Relaxed point defects in La3Zn3SbAs2O3 (C2/m)

Each is one defect in a periodic cell, named by the atoms that it adds and removes. Nearby atoms may have rearranged, and its site needn't be the most stable one. Unless it was free, the lattice is the bulk crystal's, which may come from another functional.

One O vacancy (As12La18O17Sb6Zn18, charge +2), loosely relaxed in r2SCAN:
71
Lattice="0 -12.4676 0 10.8067 -6.2338 0.0354 1.2373 -6.2338 10.8737" pbc="T T T"
O 8.407 -14.546 0.885
O 4.843 -12.479 0.904
O 1.152 -10.386 0.871
O 8.399 -10.43 0.908
O 1.153 -6.259 0.888
O 8.417 -6.195 0.915
O 4.846 -4.135 0.895
O 1.197 -2.084 0.863
La 9.594 -16.607 1.512
La 5.998 -14.551 1.5
La 2.409 -12.483 1.495
La 9.604 -12.476 1.505
La 9.597 -8.33 1.534
La 2.379 -4.129 1.509
La 6.099 -10.545 1.604
La 2.141 -8.338 1.577
La 6.133 -6.038 1.589
As 3.571 -10.331 3.605
As 7.139 -8.318 3.626
As 7.182 -16.579 3.716
As 3.562 -14.56 3.673
As 10.75 -14.562 3.734
As 10.766 -10.36 3.714
Sb 3.602 -6.271 3.682
Sb 10.798 -18.697 3.796
Sb 7.205 -12.49 3.818
Zn 8.246 -18.71 4.42
Zn 4.623 -12.449 4.361
Zn 1.039 -6.223 4.382
Zn 4.837 -16.528 4.511
Zn 1.247 -14.652 4.54
Zn 1.251 -10.289 4.54
Zn 8.444 -10.27 4.548
Zn 8.458 -14.663 4.603
Zn 4.858 -8.43 4.552
Zn 3.584 -14.664 6.316
Zn 3.588 -10.25 6.325
Zn 7.201 -16.524 6.384
Zn 10.822 -14.655 6.404
Zn 10.802 -10.275 6.377
Zn 7.198 -8.422 6.363
Zn 11.015 -18.714 6.528
Zn 3.805 -6.276 6.454
Zn 7.398 -12.458 6.555
Sb 8.449 -18.706 7.141
As 4.863 -16.639 7.149
Sb 4.821 -12.452 7.083
Sb 1.259 -6.235 7.104
As 1.291 -14.574 7.224
As 8.493 -14.568 7.213
As 1.285 -10.38 7.191
As 8.477 -10.37 7.215
As 4.89 -8.344 7.204
La 6.045 -14.563 9.183
La 9.658 -20.795 9.395
La 6.014 -18.695 9.415
La 2.462 -16.608 9.385
La 9.659 -16.591 9.419
La 2.432 -12.456 9.401
La 9.635 -12.476 9.427
La 6.035 -10.375 9.408
La 2.451 -8.324 9.378
O 10.84 -22.87 10.009
O 7.211 -20.778 10.003
O 3.65 -18.691 10.001
O 10.85 -18.674 10
O 10.827 -14.546 10.04
O 3.64 -10.393 10.019
O 7.139 -16.458 10.142
O 3.817 -14.571 10.118
O 7.165 -12.632 10.127

One O vacancy (As12La18O17Sb6Zn18, charge +1, atomic moments summing to 0.3 μB), relaxed in r2SCAN:
71
Lattice="0 -12.4676 0 10.8067 -6.2338 0.0354 1.2373 -6.2338 10.8737" pbc="T T T"
O 8.408 -14.546 0.89
O 4.819 -12.484 0.901
O 1.168 -10.388 0.875
O 8.408 -10.414 0.901
O 1.164 -6.25 0.887
O 8.417 -6.209 0.91
O 4.83 -4.137 0.888
O 1.205 -2.085 0.869
La 9.592 -16.608 1.519
La 5.997 -14.557 1.507
La 2.407 -12.478 1.499
La 9.604 -12.475 1.513
La 9.599 -8.328 1.533
La 2.386 -4.139 1.506
La 6.072 -10.507 1.563
La 2.216 -8.335 1.551
La 6.102 -6.088 1.556
As 3.563 -10.354 3.642
As 7.171 -16.585 3.711
As 3.561 -14.56 3.68
As 10.757 -14.561 3.728
As 10.765 -10.36 3.712
As 7.152 -8.325 3.657
Sb 3.598 -6.251 3.717
Sb 10.795 -18.696 3.794
Sb 7.2 -12.48 3.807
Zn 8.24 -18.704 4.417
Zn 4.628 -12.46 4.386
Zn 1.039 -6.225 4.382
Zn 4.837 -16.52 4.531
Zn 1.245 -14.652 4.538
Zn 1.248 -10.284 4.541
Zn 4.85 -8.429 4.53
Zn 8.455 -14.661 4.589
Zn 8.445 -10.274 4.555
Zn 3.588 -14.661 6.335
Zn 3.59 -10.266 6.329
Zn 7.201 -16.519 6.374
Zn 10.813 -14.655 6.392
Zn 10.799 -10.28 6.375
Zn 7.192 -8.425 6.352
Zn 11.011 -18.709 6.524
Zn 7.401 -12.467 6.535
Zn 3.809 -6.254 6.463
Sb 8.451 -18.709 7.14
Sb 4.836 -12.466 7.109
Sb 1.258 -6.236 7.109
As 4.873 -16.619 7.184
As 1.284 -14.574 7.212
As 8.489 -14.571 7.228
As 1.281 -10.379 7.199
As 8.476 -10.374 7.221
As 4.882 -8.341 7.205
La 6.048 -14.559 9.284
La 9.654 -20.793 9.399
La 6.022 -18.696 9.405
La 2.456 -16.608 9.384
La 9.655 -16.599 9.409
La 2.429 -12.459 9.393
La 9.632 -12.469 9.416
La 6.043 -10.372 9.395
La 2.448 -8.323 9.38
O 10.838 -22.857 10.021
O 7.219 -20.779 10.011
O 3.648 -18.695 10.004
O 10.85 -18.687 10.01
O 10.833 -14.548 10.041
O 3.638 -10.391 10.017
O 7.186 -16.539 10.089
O 3.729 -14.559 10.075
O 7.208 -12.545 10.074

One As vacancy (As11La18O18Sb6Zn18, charge -3), loosely relaxed in r2SCAN:
71
Lattice="0 -12.4676 0 10.8067 -6.2338 0.0354 1.2373 -6.2338 10.8737" pbc="T T T"
O 1.248 -10.419 0.848
O 1.224 -6.163 0.836
O 8.357 -14.52 0.892
O 4.822 -12.447 0.92
O 8.406 -10.327 0.916
O 4.88 -8.295 0.895
O 4.825 -4.114 0.927
O 1.212 -2.037 0.902
O 8.426 -6.172 0.961
La 5.994 -14.526 1.524
La 2.437 -12.452 1.5
La 9.67 -12.458 1.527
La 6.031 -10.348 1.54
La 2.405 -8.344 1.486
La 2.387 -4.136 1.533
La 9.619 -16.494 1.552
La 9.608 -8.282 1.592
La 6.001 -6.194 1.562
Zn 10.936 -14.443 3.633
As 7.184 -16.503 3.746
As 3.565 -14.556 3.705
As 3.652 -10.366 3.698
As 10.789 -10.37 3.714
As 7.198 -8.231 3.716
Sb 10.881 -18.519 3.845
Sb 7.227 -12.408 3.811
Sb 3.422 -6.261 3.772
Zn 8.3 -18.603 4.399
Zn 8.679 -14.559 4.439
Zn 4.689 -12.475 4.387
Zn 4.814 -16.611 4.459
Zn 1.192 -14.622 4.477
Zn 8.496 -10.194 4.519
Zn 4.853 -8.327 4.49
Zn 1.379 -9.99 4.601
Zn 10.763 -14.692 6.185
Zn 10.849 -10.375 6.285
Zn 7.196 -16.423 6.371
Zn 3.591 -14.659 6.353
Zn 3.592 -10.269 6.384
Zn 7.202 -8.409 6.387
Zn 3.695 -6.225 6.446
Zn 7.451 -12.486 6.529
Zn 11.051 -18.673 6.557
Sb 8.461 -18.667 7.144
Sb 4.867 -12.466 7.136
Sb 1.186 -6.306 7.143
As 4.861 -16.62 7.2
As 1.263 -14.59 7.185
As 8.503 -10.356 7.222
As 4.873 -8.308 7.203
As 1.293 -10.372 7.33
As 8.492 -14.561 7.366
La 9.659 -20.768 9.406
La 6.038 -18.666 9.405
La 2.44 -16.626 9.362
La 9.686 -16.55 9.422
La 6.082 -14.543 9.405
La 2.437 -12.453 9.385
La 6.059 -10.348 9.42
La 2.439 -8.29 9.398
La 9.646 -12.444 9.47
O 7.225 -20.748 10.019
O 3.69 -18.691 10.005
O 10.852 -18.716 10.031
O 7.224 -16.626 10.042
O 3.642 -14.55 9.993
O 3.694 -10.346 10.033
O 10.847 -22.781 10.067
O 10.848 -14.518 10.103
O 7.223 -12.408 10.054

One As vacancy (As11La18O18Sb6Zn18, charge +1), relaxed in r2SCAN:
71
Lattice="0 -12.4676 0 10.8067 -6.2338 0.0354 1.2373 -6.2338 10.8737" pbc="T T T"
O 8.492 -14.547 0.911
O 4.802 -12.465 0.9
O 8.418 -10.4 0.891
O 1.173 -10.329 0.89
O 4.789 -8.323 0.879
O 1.169 -6.285 0.893
O 8.408 -6.215 0.915
O 4.811 -4.154 0.891
O 1.201 -2.086 0.886
La 9.569 -16.654 1.485
La 5.997 -14.565 1.518
La 2.413 -12.472 1.501
La 9.589 -12.413 1.459
La 5.994 -10.381 1.51
La 2.451 -8.328 1.457
La 9.592 -8.326 1.528
La 6.005 -6.23 1.514
La 2.389 -4.151 1.506
As 7.215 -16.571 3.702
As 3.571 -14.566 3.672
As 3.522 -10.351 3.704
As 10.771 -10.434 3.742
As 7.162 -8.332 3.684
Sb 10.805 -18.671 3.809
Sb 7.249 -12.493 3.788
Sb 3.538 -6.254 3.776
Zn 8.239 -18.705 4.408
Zn 4.644 -12.473 4.406
Zn 0.951 -6.381 4.445
Zn 1.257 -14.686 4.543
Zn 4.847 -8.419 4.547
Zn 4.852 -16.516 4.558
Zn 8.571 -14.654 4.602
Zn 8.45 -10.275 4.567
Zn 1.201 -10.236 4.586
Zn 10.806 -14.628 6.04
Zn 3.595 -14.651 6.35
Zn 7.197 -16.503 6.366
Zn 3.584 -10.263 6.37
Zn 10.806 -10.292 6.397
Zn 7.196 -8.417 6.362
Zn 11.023 -18.681 6.545
Zn 7.4 -12.462 6.52
Zn 3.799 -6.237 6.498
Sb 8.453 -18.702 7.135
Sb 4.843 -12.461 7.121
Sb 1.232 -6.273 7.113
As 4.874 -16.607 7.197
As 1.279 -14.565 7.192
As 8.538 -14.558 7.174
As 8.475 -10.366 7.227
As 1.248 -10.307 7.175
As 4.885 -8.33 7.222
La 9.658 -20.785 9.395
La 6.035 -18.694 9.402
La 2.448 -16.603 9.381
La 9.652 -16.583 9.375
La 6.061 -14.555 9.373
La 2.431 -12.465 9.382
La 9.627 -12.465 9.399
La 6.054 -10.369 9.396
La 2.445 -8.321 9.394
O 10.834 -22.873 10.018
O 7.26 -20.778 10.04
O 3.631 -18.676 10.014
O 10.851 -18.674 9.991
O 7.241 -16.604 10.02
O 3.66 -14.551 9.988
O 7.244 -12.477 10.019
O 3.621 -10.4 10.023
O 10.829 -14.541 10.052

One As vacancy (As11La18O18Sb6Zn18, charge -1), loosely relaxed in r2SCAN:
71
Lattice="0 -12.4676 0 10.8067 -6.2338 0.0354 1.2373 -6.2338 10.8737" pbc="T T T"
O 1.225 -6.176 0.813
O 8.471 -14.539 0.913
O 4.814 -12.473 0.929
O 1.195 -10.366 0.858
O 8.403 -10.386 0.912
O 4.844 -8.312 0.896
O 8.44 -6.183 0.933
O 4.838 -4.118 0.914
O 1.207 -2.042 0.891
La 2.421 -8.312 1.438
La 9.597 -16.596 1.493
La 6.011 -14.553 1.53
La 2.43 -12.46 1.497
La 9.656 -12.417 1.457
La 6.001 -10.376 1.539
La 6.019 -6.214 1.532
La 2.405 -4.119 1.497
La 9.604 -8.317 1.555
As 3.596 -14.543 3.691
As 10.818 -10.47 3.728
As 3.451 -10.315 3.729
As 7.18 -8.333 3.69
Sb 10.84 -18.592 3.823
As 7.267 -16.531 3.755
Sb 7.328 -12.555 3.847
Sb 3.519 -6.227 3.753
Zn 0.706 -7.187 3.95
Zn 8.262 -18.699 4.385
Zn 4.669 -12.436 4.406
Zn 4.883 -16.543 4.522
Zn 1.259 -14.691 4.527
Zn 8.5 -10.281 4.508
Zn 0.937 -9.914 4.474
Zn 4.837 -8.381 4.483
Zn 8.865 -14.752 4.652
Zn 10.813 -10.336 6.325
Zn 3.54 -10.246 6.344
Zn 7.199 -16.466 6.391
Zn 3.602 -14.652 6.361
Zn 10.681 -14.719 6.366
Zn 7.186 -8.423 6.358
Zn 3.742 -6.239 6.445
Zn 11.024 -18.677 6.544
Zn 7.409 -12.463 6.555
Sb 1.191 -6.305 7.039
Sb 8.447 -18.694 7.136
Sb 4.84 -12.447 7.124
As 4.863 -16.621 7.195
As 1.265 -14.579 7.172
As 8.486 -10.355 7.22
As 4.869 -8.318 7.194
As 1.25 -10.349 7.272
As 8.428 -14.551 7.413
La 9.667 -20.78 9.394
La 6.03 -18.69 9.407
La 2.441 -16.613 9.35
La 9.654 -16.567 9.408
La 6.053 -14.557 9.406
La 9.629 -12.468 9.421
La 2.426 -12.435 9.357
La 6.068 -10.346 9.401
La 2.444 -8.304 9.381
O 10.852 -22.836 10.027
O 7.27 -20.754 10.042
O 3.654 -18.674 10.005
O 10.846 -18.704 9.993
O 3.623 -14.538 9.969
O 7.215 -12.419 10.045
O 3.678 -10.343 10.009
O 7.198 -16.65 10.059
O 10.848 -14.531 10.085

One As vacancy (As11La18O18Sb6Zn18, charge -2, atomic moments summing to 0.5 μB), loosely relaxed in r2SCAN:
71
Lattice="0 -12.4676 0 10.8067 -6.2338 0.0354 1.2373 -6.2338 10.8737" pbc="T T T"
O 1.239 -10.4 0.848
O 1.225 -6.165 0.82
O 8.385 -14.514 0.892
O 4.824 -12.441 0.922
O 8.406 -10.34 0.909
O 4.863 -8.3 0.89
O 4.835 -4.111 0.92
O 1.214 -2.034 0.894
O 8.426 -6.169 0.951
La 9.618 -16.511 1.52
La 6.003 -14.528 1.516
La 2.433 -12.448 1.494
La 9.673 -12.443 1.501
La 6.026 -10.346 1.531
La 2.398 -8.321 1.462
La 6.003 -6.196 1.546
La 2.395 -4.131 1.525
La 9.609 -8.286 1.578
As 7.213 -16.505 3.747
As 3.578 -14.55 3.7
Zn 10.927 -14.417 3.672
As 10.802 -10.375 3.712
As 3.61 -10.349 3.721
As 7.189 -8.261 3.705
Sb 10.856 -18.552 3.836
Sb 7.269 -12.437 3.813
Sb 3.436 -6.251 3.769
Zn 8.276 -18.632 4.395
Zn 4.695 -12.471 4.398
Zn 4.827 -16.599 4.49
Zn 1.21 -14.637 4.49
Zn 8.512 -10.204 4.521
Zn 4.851 -8.325 4.497
Zn 8.634 -14.6 4.633
Zn 1.308 -10.112 4.658
Zn 10.774 -14.689 6.233
Zn 3.591 -14.651 6.35
Zn 10.849 -10.371 6.282
Zn 7.192 -16.448 6.389
Zn 3.601 -10.253 6.395
Zn 7.197 -8.409 6.374
Zn 3.711 -6.22 6.441
Zn 7.442 -12.444 6.541
Zn 11.045 -18.68 6.555
Sb 8.46 -18.671 7.136
Sb 4.867 -12.462 7.135
Sb 1.197 -6.302 7.119
As 4.864 -16.609 7.199
As 1.265 -14.585 7.182
As 8.51 -10.337 7.225
As 4.878 -8.296 7.206
As 8.48 -14.547 7.344
As 1.287 -10.368 7.311
La 9.662 -20.763 9.401
La 6.038 -18.664 9.405
La 2.444 -16.622 9.356
La 9.676 -16.555 9.414
La 6.069 -14.538 9.403
La 2.446 -12.442 9.367
La 6.064 -10.342 9.414
La 2.445 -8.281 9.393
La 9.649 -12.439 9.46
O 10.853 -22.788 10.05
O 7.235 -20.741 10.019
O 3.686 -18.685 10.004
O 10.859 -18.699 10.015
O 7.228 -16.613 10.038
O 3.641 -14.533 9.982
O 7.225 -12.419 10.044
O 3.691 -10.34 10.024
O 10.842 -14.524 10.093

One Sb vacancy (As12La18O18Sb5Zn18, charge -3), relaxed in r2SCAN:
71
Lattice="0 -12.4676 0 10.8067 -6.2338 0.0354 1.2373 -6.2338 10.8737" pbc="T T T"
O 8.375 -14.555 0.917
O 4.717 -12.527 0.917
O 1.149 -10.459 0.938
O 8.459 -10.531 0.925
O 4.64 -8.353 0.923
O 1.186 -6.219 0.929
O 8.407 -6.117 0.852
O 4.761 -4.091 0.912
O 1.216 -2.028 0.928
La 9.542 -16.612 1.509
La 5.972 -14.569 1.53
La 2.407 -12.48 1.514
La 9.6 -12.486 1.522
La 6.035 -10.298 1.504
La 2.356 -8.344 1.52
La 9.413 -8.308 1.477
La 6.049 -6.337 1.487
La 2.375 -4.119 1.519
As 7.19 -16.651 3.678
As 3.488 -14.53 3.732
As 3.495 -10.388 3.735
As 7.184 -8.294 3.699
As 10.779 -14.692 3.81
Sb 7.188 -12.461 3.785
As 10.77 -10.236 3.765
Sb 3.589 -6.221 3.767
Zn 9.274 -18.759 3.986
Zn 4.633 -12.46 4.41
Zn 1.025 -6.232 4.403
Zn 4.88 -16.499 4.534
Zn 8.403 -14.687 4.509
Zn 8.415 -10.257 4.515
Zn 4.863 -8.444 4.518
Zn 1.148 -14.368 4.569
Zn 1.152 -10.639 4.583
Zn 11.159 -18.664 6.144
Zn 7.22 -16.6 6.273
Zn 7.235 -8.338 6.285
Zn 3.571 -14.686 6.371
Zn 10.806 -14.694 6.426
Zn 3.547 -10.259 6.384
Zn 10.779 -10.253 6.4
Zn 7.389 -12.462 6.528
Zn 3.797 -6.229 6.509
Sb 8.606 -18.692 6.973
Sb 1.228 -6.228 7.127
As 4.895 -16.606 7.21
As 8.442 -14.592 7.2
As 1.258 -14.528 7.212
Sb 4.825 -12.484 7.156
As 8.446 -10.359 7.225
As 4.896 -8.329 7.187
As 1.259 -10.385 7.33
La 9.651 -20.779 9.401
La 6.033 -18.716 9.4
La 2.425 -16.602 9.413
La 9.585 -16.539 9.434
La 6.141 -14.563 9.444
La 9.559 -12.556 9.41
La 2.388 -12.462 9.415
La 6.024 -10.355 9.421
La 2.44 -8.309 9.42
O 10.859 -22.806 10.011
O 7.253 -20.754 10.015
O 10.851 -18.755 10.049
O 3.642 -18.669 10.013
O 7.17 -16.763 10.004
O 3.553 -14.578 10.043
O 10.957 -14.498 10.005
O 7.118 -12.366 10.002
O 3.621 -10.376 10.046

One Sb vacancy (As12La18O18Sb5Zn18, charge +1), loosely relaxed in r2SCAN:
71
Lattice="0 -12.4676 0 10.8067 -6.2338 0.0354 1.2373 -6.2338 10.8737" pbc="T T T"
O 8.428 -14.58 0.909
O 4.766 -12.475 0.899
O 1.165 -10.452 0.913
O 8.432 -10.364 0.912
O 4.811 -8.323 0.891
O 1.196 -6.237 0.895
O 4.811 -4.151 0.891
O 1.171 -2.019 0.914
O 8.486 -6.237 0.953
La 9.583 -16.575 1.514
La 5.989 -14.562 1.507
La 2.445 -12.471 1.497
La 9.625 -12.47 1.515
La 5.991 -10.378 1.513
La 9.584 -8.363 1.515
La 2.386 -8.34 1.505
La 6.03 -6.241 1.508
La 2.388 -4.139 1.506
As 7.219 -16.61 3.712
As 10.789 -14.632 3.74
As 3.541 -14.548 3.696
As 3.54 -10.387 3.679
As 10.792 -10.295 3.745
As 7.215 -8.321 3.695
Sb 7.213 -12.467 3.774
Sb 3.599 -6.232 3.758
Zn 4.651 -12.469 4.403
Zn 1.042 -6.237 4.402
Zn 8.215 -18.706 4.49
Zn 1.201 -14.501 4.522
Zn 1.204 -10.425 4.53
Zn 4.859 -16.524 4.567
Zn 8.469 -14.648 4.592
Zn 8.468 -10.287 4.582
Zn 4.854 -8.421 4.564
Zn 10.984 -18.71 5.851
Zn 7.195 -16.516 6.405
Zn 3.554 -14.669 6.364
Zn 10.808 -14.674 6.402
Zn 3.544 -10.281 6.36
Zn 10.819 -10.264 6.405
Zn 7.197 -8.42 6.396
Zn 7.388 -12.465 6.527
Zn 3.802 -6.239 6.5
Sb 8.546 -18.706 7.077
As 1.219 -14.483 7.126
Sb 4.831 -12.474 7.139
As 1.198 -10.473 7.11
Sb 1.247 -6.244 7.127
As 4.869 -16.608 7.21
As 8.476 -14.56 7.24
As 8.479 -10.38 7.235
As 4.869 -8.349 7.2
La 9.663 -20.789 9.397
La 6.032 -18.699 9.39
La 2.448 -16.61 9.392
La 9.662 -16.603 9.402
La 6.051 -14.558 9.403
La 2.399 -12.466 9.392
La 9.638 -12.46 9.428
La 6.057 -10.372 9.405
La 2.45 -8.324 9.4
O 10.856 -22.837 10.032
O 7.25 -20.753 10.019
O 3.661 -18.704 10.001
O 10.828 -18.7 10.035
O 7.249 -16.645 10.024
O 3.61 -14.568 10.024
O 10.849 -14.567 10.032
O 7.267 -12.466 10.031
O 3.609 -10.364 10.022

One Sb vacancy (As12La18O18Sb5Zn18, charge -1), loosely relaxed in r2SCAN:
71
Lattice="0 -12.4676 0 10.8067 -6.2338 0.0354 1.2373 -6.2338 10.8737" pbc="T T T"
O 8.337 -6.23 0.837
O 8.406 -14.559 0.915
O 4.744 -12.48 0.909
O 1.147 -10.453 0.926
O 8.405 -10.406 0.91
O 4.776 -8.332 0.899
O 1.184 -6.232 0.917
O 4.787 -4.14 0.904
O 1.157 -2.02 0.917
La 9.536 -16.642 1.531
La 5.983 -14.573 1.533
La 2.41 -12.465 1.509
La 9.602 -12.475 1.525
La 5.982 -10.371 1.542
La 2.366 -8.352 1.532
La 9.538 -8.315 1.52
La 6.01 -6.242 1.52
La 2.376 -4.126 1.532
As 7.191 -16.643 3.691
As 3.495 -14.529 3.714
As 3.5 -10.39 3.721
As 7.178 -8.303 3.672
As 10.787 -14.694 3.794
Sb 7.202 -12.472 3.792
As 10.78 -10.241 3.783
Sb 3.574 -6.23 3.773
Zn 9.09 -18.75 3.972
Zn 4.639 -12.463 4.404
Zn 1.013 -6.24 4.403
Zn 4.87 -16.506 4.535
Zn 8.426 -14.691 4.521
Zn 8.418 -10.254 4.516
Zn 4.866 -8.444 4.516
Zn 1.165 -14.367 4.582
Zn 1.16 -10.634 4.578
Zn 11.139 -18.667 6.136
Zn 7.226 -16.581 6.296
Zn 7.22 -8.347 6.275
Zn 3.572 -14.684 6.374
Zn 10.802 -14.692 6.419
Zn 10.794 -10.251 6.418
Zn 3.555 -10.248 6.375
Zn 7.393 -12.464 6.532
Zn 3.798 -6.238 6.514
Sb 8.585 -18.708 6.97
Sb 4.823 -12.471 7.146
Sb 1.24 -6.236 7.129
As 4.891 -16.614 7.204
As 8.451 -14.581 7.222
As 1.263 -14.526 7.23
As 8.448 -10.353 7.218
As 4.897 -8.328 7.199
As 1.271 -10.385 7.306
La 9.647 -20.776 9.399
La 6.051 -18.696 9.388
La 2.435 -16.61 9.407
La 9.65 -16.615 9.395
La 6.033 -14.571 9.404
La 2.381 -12.457 9.403
La 9.587 -12.463 9.381
La 6.04 -10.358 9.408
La 2.437 -8.318 9.407
O 10.832 -22.848 10.029
O 7.237 -20.757 10.025
O 3.658 -18.687 10.013
O 7.224 -16.64 10.03
O 10.813 -14.541 10.025
O 7.185 -12.468 10.013
O 10.833 -18.71 10.058
O 3.615 -14.581 10.054
O 3.632 -10.35 10.059

One La vacancy (As12La17O18Sb6Zn18, charge -3), loosely relaxed in r2SCAN:
71
Lattice="0 -12.4676 0 10.8067 -6.2338 0.0354 1.2373 -6.2338 10.8737" pbc="T T T"
O 5.253 -12.468 0.835
O 0.93 -9.937 0.789
O 0.927 -2.534 0.794
O 8.411 -14.531 0.915
O 8.408 -10.407 0.916
O 4.82 -8.288 0.909
O 1.193 -6.233 0.904
O 8.365 -6.236 0.934
O 4.82 -4.183 0.909
La 9.594 -16.596 1.526
La 5.989 -14.546 1.505
La 9.614 -12.468 1.492
La 5.988 -10.397 1.507
La 2.381 -8.325 1.504
La 9.59 -8.345 1.532
La 6.009 -6.236 1.512
La 2.379 -4.146 1.506
Sb 10.935 -18.689 3.68
As 7.181 -16.617 3.729
As 3.575 -14.581 3.69
As 10.759 -14.542 3.748
As 3.564 -10.338 3.691
As 7.181 -8.301 3.732
Sb 7.193 -12.456 3.799
As 10.761 -10.373 3.755
Sb 3.606 -6.226 3.808
Zn 4.582 -12.459 4.299
Zn 8.389 -18.697 4.385
Zn 1.044 -6.227 4.421
Zn 1.269 -14.65 4.498
Zn 1.26 -10.268 4.517
Zn 4.851 -16.491 4.564
Zn 8.442 -14.652 4.572
Zn 8.444 -10.271 4.577
Zn 4.851 -8.435 4.563
Zn 3.599 -14.682 6.307
Zn 3.595 -10.259 6.31
Zn 10.996 -18.708 6.445
Zn 7.181 -16.533 6.364
Zn 10.804 -14.657 6.38
Zn 10.808 -10.283 6.384
Zn 7.186 -8.42 6.364
Zn 7.399 -12.473 6.499
Zn 3.807 -6.244 6.552
Sb 4.837 -12.474 7.093
Sb 8.439 -18.714 7.167
As 1.281 -14.573 7.222
As 8.476 -14.58 7.218
As 1.275 -10.376 7.221
As 8.477 -10.376 7.223
Sb 1.244 -6.243 7.156
As 4.88 -16.617 7.254
As 4.885 -8.34 7.256
La 9.639 -20.807 9.421
La 9.643 -16.587 9.422
La 6.05 -14.538 9.405
La 2.451 -12.463 9.398
La 9.604 -12.461 9.43
La 6.055 -10.393 9.406
La 5.973 -18.695 9.496
La 2.47 -16.644 9.455
La 2.473 -8.286 9.463
O 3.63 -18.704 9.819
O 10.748 -22.891 10.008
O 7.251 -20.872 10.002
O 10.851 -18.7 10.019
O 7.251 -16.525 10.003
O 3.71 -14.49 9.99
O 10.735 -14.505 10.016
O 7.24 -12.469 10.012
O 3.714 -10.429 9.991

One Zn vacancy (As12La18O18Sb6Zn17, charge -2), loosely relaxed in r2SCAN:
71
Lattice="0 -12.4676 0 10.8067 -6.2338 0.0354 1.2373 -6.2338 10.8737" pbc="T T T"
O 4.799 -8.315 0.849
O 8.418 -14.544 0.907
O 4.805 -12.486 0.909
O 1.183 -10.382 0.882
O 8.418 -10.411 0.898
O 1.193 -6.244 0.903
O 8.419 -6.217 0.912
O 4.808 -4.153 0.9
O 1.213 -2.086 0.897
La 9.596 -16.6 1.533
La 5.995 -14.569 1.527
La 2.418 -12.454 1.536
La 9.627 -12.474 1.519
La 5.978 -10.357 1.539
La 2.41 -8.341 1.531
La 9.575 -8.335 1.548
La 6.018 -6.265 1.522
La 2.397 -4.158 1.556
As 7.161 -16.604 3.712
As 3.563 -14.551 3.688
As 10.78 -14.552 3.73
As 10.761 -10.364 3.709
As 3.601 -10.325 3.664
As 7.094 -8.338 3.665
Sb 10.784 -18.688 3.8
Sb 7.198 -12.47 3.792
Sb 3.645 -6.304 3.789
Zn 8.212 -18.767 4.366
Zn 4.601 -12.427 4.365
Zn 1.108 -6.204 4.351
Zn 4.797 -16.549 4.489
Zn 1.238 -14.65 4.528
Zn 1.305 -10.293 4.486
Zn 8.429 -10.219 4.499
Zn 8.458 -14.665 4.562
Zn 3.692 -10.143 6.207
Zn 7.037 -8.427 6.225
Zn 7.19 -16.531 6.376
Zn 3.607 -14.659 6.356
Zn 10.826 -14.662 6.389
Zn 10.77 -10.301 6.378
Zn 3.847 -6.318 6.434
Zn 11.001 -18.674 6.541
Zn 7.4 -12.467 6.528
Sb 8.432 -18.738 7.128
Sb 4.835 -12.457 7.12
Sb 1.26 -6.232 7.121
As 4.864 -16.629 7.206
As 1.269 -14.574 7.185
As 8.488 -14.577 7.221
As 1.333 -10.367 7.19
As 8.449 -10.348 7.202
As 4.873 -8.325 7.365
La 9.65 -20.798 9.405
La 6.014 -18.707 9.416
La 2.458 -16.599 9.392
La 9.652 -16.601 9.404
La 6.053 -14.566 9.376
La 2.43 -12.462 9.407
La 9.623 -12.462 9.417
La 6.049 -10.357 9.408
La 2.473 -8.328 9.415
O 10.836 -22.849 10.034
O 7.273 -20.781 10.049
O 3.629 -18.665 10.031
O 10.843 -18.704 10.017
O 7.25 -16.609 10.025
O 3.64 -14.543 10.01
O 10.816 -14.543 10.041
O 7.249 -12.482 10.008
O 3.629 -10.42 10.048

One interstitial O atom (As12La18O19Sb6Zn18, charge -2), loosely relaxed in r2SCAN:
73
Lattice="0 -12.4676 0 10.8067 -6.2338 0.0354 1.2373 -6.2338 10.8737" pbc="T T T"
O 10.794 -14.52 0.154
O 4.803 -12.437 0.946
O 8.351 -10.278 0.931
O 4.907 -8.285 0.918
O 4.811 -4.139 0.929
O 1.198 -2.062 0.914
O 8.22 -14.549 0.976
O 1.294 -10.525 0.951
O 8.368 -6.287 0.95
O 1.29 -6.059 0.967
La 9.678 -16.462 1.48
La 5.953 -14.544 1.539
La 9.704 -12.615 1.471
La 2.432 -12.487 1.522
La 6.003 -10.338 1.535
La 2.22 -8.304 1.46
La 9.576 -8.314 1.548
La 6.027 -6.226 1.522
La 2.416 -4.089 1.523
As 7.172 -16.575 3.736
As 3.572 -14.538 3.747
As 10.756 -10.352 3.73
As 3.559 -10.329 3.703
Sb 10.785 -18.659 3.804
As 10.779 -14.537 3.802
Sb 7.226 -12.425 3.792
As 7.172 -8.297 3.752
Sb 3.587 -6.222 3.776
Zn 4.66 -12.426 4.43
Zn 1.049 -6.188 4.45
Zn 8.238 -18.668 4.468
Zn 1.232 -14.629 4.524
Zn 4.852 -16.511 4.586
Zn 8.438 -14.627 4.604
Zn 1.26 -10.275 4.6
Zn 8.453 -10.246 4.612
Zn 4.848 -8.399 4.573
Zn 7.197 -16.513 6.394
Zn 3.61 -14.646 6.377
Zn 3.589 -10.263 6.364
Zn 10.79 -10.269 6.381
Zn 7.202 -8.401 6.402
Zn 10.998 -18.671 6.533
Zn 10.816 -14.622 6.454
Zn 7.397 -12.427 6.531
Zn 3.81 -6.224 6.511
Sb 8.459 -18.702 7.209
As 4.87 -16.6 7.247
As 1.276 -14.55 7.195
As 8.476 -14.543 7.233
Sb 4.833 -12.449 7.173
As 1.282 -10.362 7.247
As 4.879 -8.326 7.228
Sb 1.266 -6.195 7.181
As 8.488 -10.34 7.273
La 6.018 -18.686 9.449
La 6.09 -14.536 9.435
La 6.053 -10.334 9.438
La 2.467 -8.304 9.422
La 9.805 -20.77 9.522
La 9.63 -16.55 9.456
La 2.38 -16.468 9.497
La 2.37 -12.558 9.504
La 9.616 -12.472 9.459
O 10.761 -22.973 10.021
O 7.168 -20.75 10.045
O 3.666 -18.731 10.021
O 10.778 -18.525 10.012
O 7.221 -16.615 10.039
O 3.803 -14.533 10.006
O 7.239 -12.424 10.025
O 3.668 -10.317 10.03
O 10.867 -14.523 10.053
